Relaxed surfaces of Ag12Zn8RhAu7 (R3m)

Miller indices refer to the conventional cell with roughly a = 5.8 Å, c = 47.2 Å. A slab's termination, or an adsorbate's site, needn't be the most stable one. Unless it was free, the lattice is the bulk crystal's, which may come from another functional.

A (0001) slab with OH added as an adsorbate (Ag36Au21HORh3Zn24), relaxed in r2SCAN with the first 48 atoms held:
86
Lattice="0 10.0639 0 -8.7156 5.0319 0 0 0 27.6915" pbc="T T F"
Au 0 0 5.994
Au -4.359 2.517 6.001
Au -1.451 2.517 6.001
Au -5.81 5.03 6.001
Au -2.905 5.032 5.994
Au 0 5.03 6.001
Au -7.264 7.549 6.001
Au -4.357 7.549 6.001
Au -1.454 7.549 6.001
Au -5.81 10.064 5.994
Au -2.905 10.062 6.001
Au -7.262 12.581 6.001
Zn -1.453 0.839 8.105
Zn -5.81 3.355 8.109
Zn -2.905 3.355 8.105
Zn 0 3.355 8.109
Zn -7.263 5.871 8.105
Zn -4.358 5.871 8.105
Zn -1.453 5.871 8.105
Zn -5.81 8.387 8.105
Zn -2.905 8.387 8.109
Zn 0 8.387 8.105
Zn -7.263 10.903 8.105
Zn -4.358 10.903 8.105
Ag -2.905 1.677 10.243
Ag 0 1.679 10.236
Ag -7.262 4.193 10.236
Ag -4.359 4.193 10.236
Ag -1.451 4.193 10.236
Ag -5.81 6.709 10.243
Ag -2.905 6.711 10.236
Ag 0 6.709 10.243
Ag -7.264 9.225 10.236
Ag -4.357 9.225 10.236
Ag -1.454 9.225 10.236
Ag -5.81 11.743 10.236
Ag 0 0 12.618
Ag -4.363 2.519 12.621
Ag -1.447 2.519 12.621
Ag -5.81 5.026 12.621
Ag -2.905 5.032 12.618
Ag 0 5.026 12.621
Ag -7.268 7.551 12.621
Ag -4.352 7.551 12.621
Ag -1.458 7.551 12.621
Ag -5.81 10.064 12.618
Ag -2.905 10.058 12.621
Ag -7.258 12.583 12.621
Ag -2.913 3.35 14.983
Ag -7.266 5.879 14.973
Ag -4.357 5.876 14.969
Ag -1.446 5.851 14.997
Ag -5.809 8.384 14.973
Ag -0.008 8.371 14.965
Ag -7.266 10.909 14.974
Ag -4.35 10.915 14.99
Ag -1.463 10.904 14.978
Ag -0.001 3.347 15.053
Ag -5.827 3.368 15.063
Ag -2.899 8.383 15.068
Zn -4.338 4.21 17.145
Zn -2.884 6.629 17.141
Zn -5.8 6.656 17.119
Zn -0.006 6.707 17.148
Zn -4.432 9.232 17.119
Zn -7.247 9.279 17.121
Zn -5.826 11.729 17.141
Zn -0.024 1.614 17.173
Zn -2.867 1.696 17.165
Zn -1.47 4.146 17.181
Zn -7.34 4.243 17.169
Zn -1.364 9.245 17.157
Rh -2.912 5.002 19.044
Rh -5.82 10.085 19.025
Rh -0.038 0.044 19.134
Au -7.19 7.584 19.142
Au -2.968 10.017 19.141
Au -4.339 7.505 19.21
Au -1.467 7.522 19.23
Au -8.698 10.079 19.237
Au -7.283 12.601 19.232
Au -4.378 12.571 19.218
Au -1.465 2.569 19.301
Au -5.811 5.023 19.25
O -0.643 0.972 20.893
H -8.6 6.384 21.354

A (0001) slab with OH added as an adsorbate (Ag36Au21HORh3Zn24), relaxed in r2SCAN with the first 48 atoms held:
86
Lattice="0 10.0639 0 -8.7156 5.0319 0 0 0 27.6915" pbc="T T F"
Au 0 0 5.994
Au -4.359 2.517 6.001
Au -1.451 2.517 6.001
Au -5.81 5.03 6.001
Au -2.905 5.032 5.994
Au 0 5.03 6.001
Au -7.264 7.549 6.001
Au -4.357 7.549 6.001
Au -1.454 7.549 6.001
Au -5.81 10.064 5.994
Au -2.905 10.062 6.001
Au -7.262 12.581 6.001
Zn -1.453 0.839 8.105
Zn -5.81 3.355 8.109
Zn -2.905 3.355 8.105
Zn 0 3.355 8.109
Zn -7.263 5.871 8.105
Zn -4.358 5.871 8.105
Zn -1.453 5.871 8.105
Zn -5.81 8.387 8.105
Zn -2.905 8.387 8.109
Zn 0 8.387 8.105
Zn -7.263 10.903 8.105
Zn -4.358 10.903 8.105
Ag -2.905 1.677 10.243
Ag 0 1.679 10.236
Ag -7.262 4.193 10.236
Ag -4.359 4.193 10.236
Ag -1.451 4.193 10.236
Ag -5.81 6.709 10.243
Ag -2.905 6.711 10.236
Ag 0 6.709 10.243
Ag -7.264 9.225 10.236
Ag -4.357 9.225 10.236
Ag -1.454 9.225 10.236
Ag -5.81 11.743 10.236
Ag 0 0 12.618
Ag -4.363 2.519 12.621
Ag -1.447 2.519 12.621
Ag -5.81 5.026 12.621
Ag -2.905 5.032 12.618
Ag 0 5.026 12.621
Ag -7.268 7.551 12.621
Ag -4.352 7.551 12.621
Ag -1.458 7.551 12.621
Ag -5.81 10.064 12.618
Ag -2.905 10.058 12.621
Ag -7.258 12.583 12.621
Ag -2.909 3.352 14.979
Ag -7.262 5.877 14.974
Ag -4.355 5.878 14.973
Ag -1.443 5.851 14.996
Ag -5.808 8.383 14.973
Ag -0.002 8.369 14.964
Ag -7.263 10.908 14.976
Ag -4.348 10.914 14.986
Ag -1.458 10.904 14.978
Ag -5.821 3.367 15.062
Ag -8.713 8.379 15.052
Ag -2.893 8.384 15.066
Zn -4.325 4.209 17.143
Zn -2.874 6.635 17.144
Zn -5.801 6.662 17.123
Zn -0.006 6.711 17.15
Zn -4.428 9.229 17.114
Zn -7.24 9.274 17.125
Zn -5.819 11.727 17.141
Zn -0.019 1.616 17.174
Zn -2.868 1.7 17.159
Zn -1.465 4.146 17.177
Zn -7.333 4.238 17.167
Zn -1.352 9.245 17.156
Rh -2.9 5.002 19.044
Rh -5.807 10.084 19.023
Rh -0.034 0.038 19.135
Au -7.187 7.58 19.144
Au -2.962 10.017 19.14
Au -5.799 5.021 19.237
Au -4.332 7.505 19.209
Au -1.46 7.527 19.244
Au -8.692 10.077 19.231
Au -7.277 12.597 19.231
Au -4.372 12.57 19.223
Au -1.464 2.562 19.298
O -0.481 1.057 20.893
H -1.191 10.664 21.359

A (0001) slab with O2H added as an adsorbate (Ag36Au21HO2Rh3Zn24), relaxed in r2SCAN with the first 48 atoms held:
87
Lattice="0 10.0639 0 -8.7156 5.0319 0 0 0 27.6915" pbc="T T F"
Au 0 0 5.994
Au -4.359 2.517 6.001
Au -1.451 2.517 6.001
Au -5.81 5.03 6.001
Au -2.905 5.032 5.994
Au 0 5.03 6.001
Au -7.264 7.549 6.001
Au -4.357 7.549 6.001
Au -1.454 7.549 6.001
Au -5.81 10.064 5.994
Au -2.905 10.062 6.001
Au -7.262 12.581 6.001
Zn -1.453 0.839 8.105
Zn -5.81 3.355 8.109
Zn -2.905 3.355 8.105
Zn 0 3.355 8.109
Zn -7.263 5.871 8.105
Zn -4.358 5.871 8.105
Zn -1.453 5.871 8.105
Zn -5.81 8.387 8.105
Zn -2.905 8.387 8.109
Zn 0 8.387 8.105
Zn -7.263 10.903 8.105
Zn -4.358 10.903 8.105
Ag -2.905 1.677 10.243
Ag 0 1.679 10.236
Ag -7.262 4.193 10.236
Ag -4.359 4.193 10.236
Ag -1.451 4.193 10.236
Ag -5.81 6.709 10.243
Ag -2.905 6.711 10.236
Ag 0 6.709 10.243
Ag -7.264 9.225 10.236
Ag -4.357 9.225 10.236
Ag -1.454 9.225 10.236
Ag -5.81 11.743 10.236
Ag 0 0 12.618
Ag -4.363 2.519 12.621
Ag -1.447 2.519 12.621
Ag -5.81 5.026 12.621
Ag -2.905 5.032 12.618
Ag 0 5.026 12.621
Ag -7.268 7.551 12.621
Ag -4.352 7.551 12.621
Ag -1.458 7.551 12.621
Ag -5.81 10.064 12.618
Ag -2.905 10.058 12.621
Ag -7.258 12.583 12.621
Ag -2.908 3.351 14.982
Ag -7.255 5.878 14.967
Ag -4.359 5.875 14.978
Ag -1.447 5.864 14.985
Ag -5.81 8.383 14.976
Ag -0.002 8.371 14.967
Ag -7.266 10.904 14.978
Ag -4.353 10.91 14.983
Ag -1.464 10.907 14.966
Ag -0.002 3.346 15.06
Ag -5.819 3.362 15.062
Ag -2.899 8.388 15.064
Zn -2.882 1.68 17.148
Zn -4.322 4.215 17.14
Zn -5.811 6.693 17.137
Zn -2.893 6.665 17.144
Zn 0 6.721 17.148
Zn -4.409 9.24 17.13
Zn -7.236 9.252 17.134
Zn -5.817 11.711 17.14
Zn 0.001 1.599 17.161
Zn -7.341 4.238 17.164
Zn -1.485 4.19 17.157
Zn -1.379 9.257 17.161
Rh -2.91 5.031 19.04
Rh -5.817 10.071 19.029
Rh -0.02 0.017 19.142
Au -1.459 2.525 19.227
Au -5.793 5.025 19.214
Au -0.001 5.035 19.22
Au -4.355 7.54 19.218
Au -1.464 7.527 19.233
Au -7.234 7.577 19.195
Au -2.949 10.048 19.194
Au -7.261 12.574 19.224
Au -4.362 12.577 19.216
O -8.65 5.172 21.119
O -0.767 1.201 21.615
H -1.553 10.778 21.907

A (0001) slab with O2H added as an adsorbate (Ag36Au21HO2Rh3Zn24), relaxed in r2SCAN with the first 48 atoms held:
87
Lattice="0 10.0639 0 -8.7156 5.0319 0 0 0 27.6915" pbc="T T F"
Au 0 0 5.994
Au -4.359 2.517 6.001
Au -1.451 2.517 6.001
Au -5.81 5.03 6.001
Au -2.905 5.032 5.994
Au 0 5.03 6.001
Au -7.264 7.549 6.001
Au -4.357 7.549 6.001
Au -1.454 7.549 6.001
Au -5.81 10.064 5.994
Au -2.905 10.062 6.001
Au -7.262 12.581 6.001
Zn -1.453 0.839 8.105
Zn -5.81 3.355 8.109
Zn -2.905 3.355 8.105
Zn 0 3.355 8.109
Zn -7.263 5.871 8.105
Zn -4.358 5.871 8.105
Zn -1.453 5.871 8.105
Zn -5.81 8.387 8.105
Zn -2.905 8.387 8.109
Zn 0 8.387 8.105
Zn -7.263 10.903 8.105
Zn -4.358 10.903 8.105
Ag -2.905 1.677 10.243
Ag 0 1.679 10.236
Ag -7.262 4.193 10.236
Ag -4.359 4.193 10.236
Ag -1.451 4.193 10.236
Ag -5.81 6.709 10.243
Ag -2.905 6.711 10.236
Ag 0 6.709 10.243
Ag -7.264 9.225 10.236
Ag -4.357 9.225 10.236
Ag -1.454 9.225 10.236
Ag -5.81 11.743 10.236
Ag 0 0 12.618
Ag -4.363 2.519 12.621
Ag -1.447 2.519 12.621
Ag -5.81 5.026 12.621
Ag -2.905 5.032 12.618
Ag 0 5.026 12.621
Ag -7.268 7.551 12.621
Ag -4.352 7.551 12.621
Ag -1.458 7.551 12.621
Ag -5.81 10.064 12.618
Ag -2.905 10.058 12.621
Ag -7.258 12.583 12.621
Ag -2.904 3.345 14.965
Ag -7.279 5.886 14.995
Ag -4.372 5.866 14.969
Ag -1.437 5.865 14.97
Ag -5.811 8.381 14.968
Ag 0 8.379 14.969
Ag -7.246 10.919 14.998
Ag -4.346 10.902 14.984
Ag -1.463 10.902 14.986
Ag -5.81 3.365 15.055
Ag -8.715 8.397 15.058
Ag -2.905 8.367 15.065
Zn -2.909 6.605 17.146
Zn -5.799 6.711 17.135
Zn -0.008 6.708 17.137
Zn -4.398 9.233 17.133
Zn -1.412 9.232 17.133
Zn -7.204 9.256 17.131
Zn -7.319 14.284 17.129
Zn -2.908 1.707 17.161
Zn -0.04 1.665 17.172
Zn -4.298 4.21 17.158
Zn -1.516 4.209 17.16
Zn -5.761 11.736 17.176
Rh -5.803 10.038 19.034
Rh -0.003 10.037 19.034
Rh -2.912 5.033 19.089
Au -1.413 2.484 19.234
Au -5.845 5.038 19.195
Au -4.358 7.538 19.229
Au -1.454 7.536 19.221
Au -7.245 7.551 19.219
Au -2.904 10.028 19.181
Au -8.686 10.066 19.189
Au -7.279 12.581 19.22
Au -4.391 12.555 19.243
O -2.928 2.946 21.092
O -2.838 4.399 21.224
H -3.68 4.604 21.656
